Relaxed structures: Ni3Ga7 with Fe on 2 of 6 Ni sites and Bi on 7 of 14 Ga sites

The cell and atoms relaxed within their starting symmetry. The learned potential PET-MAD chose the sites of any additives.

The crystal (Bi7Fe2Ga7Ni4), relaxed in r2SCAN:
20
Lattice="7.8811 0.3479 0.0153 -2.2797 7.8302 0.0815 -2.7886 -4.0267 6.4157" pbc="T T T"
Bi 5.678 0.448 0.08
Fe 3.458 5.27 0.093
Bi 2.474 0.285 0.279
Ga 0.03 2.72 0.992
Ga 4.049 3.343 1.635
Ga 1.433 5.098 1.596
Ga 4.694 6.004 2.109
Ni -0.79 6.222 2.205
Ni -1.692 1.814 2.337
Ga 0.122 0.317 2.351
Bi 4.292 0.443 3.099
Ga -1.201 4.033 3.238
Bi 1.799 2.666 3.853
Ni 0.797 5.102 3.954
Fe -3.159 2.759 4.1
Bi 5.645 -2.037 4.52
Bi 1.463 -0.87 4.77
Ga -1.164 1.379 4.831
Bi 3.67 1.374 6.26
Ni -0.68 -0.832 6.406
